Relaxed crystal structures

KTaO3 (Pm-3m), relaxed in PBEsol:
{"group": "Pm-3m", "cell": {"a": 3.985}, "sites": [["K", "1a", 0, 0, 0], ["Ta", "1b", 0.5, 0.5, 0.5], ["O", "3c", 0, 0.5, 0.5]]}

AcFeO3 (Pm-3m), relaxed in r2SCAN:
{"group": "Pm-3m", "cell": {"a": 3.973}, "sites": [["Ac", "1a", 0, 0, 0], ["Fe", "1b", 0.5, 0.5, 0.5], ["O", "3c", 0, 0.5, 0.5]]}

BaSnO3 (Pm-3m), relaxed in PBEsol:
{"group": "Pm-3m", "cell": {"a": 4.122}, "sites": [["Ba", "1a", 0, 0, 0], ["Sn", "1b", 0.5, 0.5, 0.5], ["O", "3c", 0, 0.5, 0.5]]}

CaSiO3 (Pm-3m), relaxed in PBEsol:
{"group": "Pm-3m", "cell": {"a": 3.571}, "sites": [["Ca", "1a", 0, 0, 0], ["Si", "1b", 0.5, 0.5, 0.5], ["O", "3c", 0, 0.5, 0.5]]}
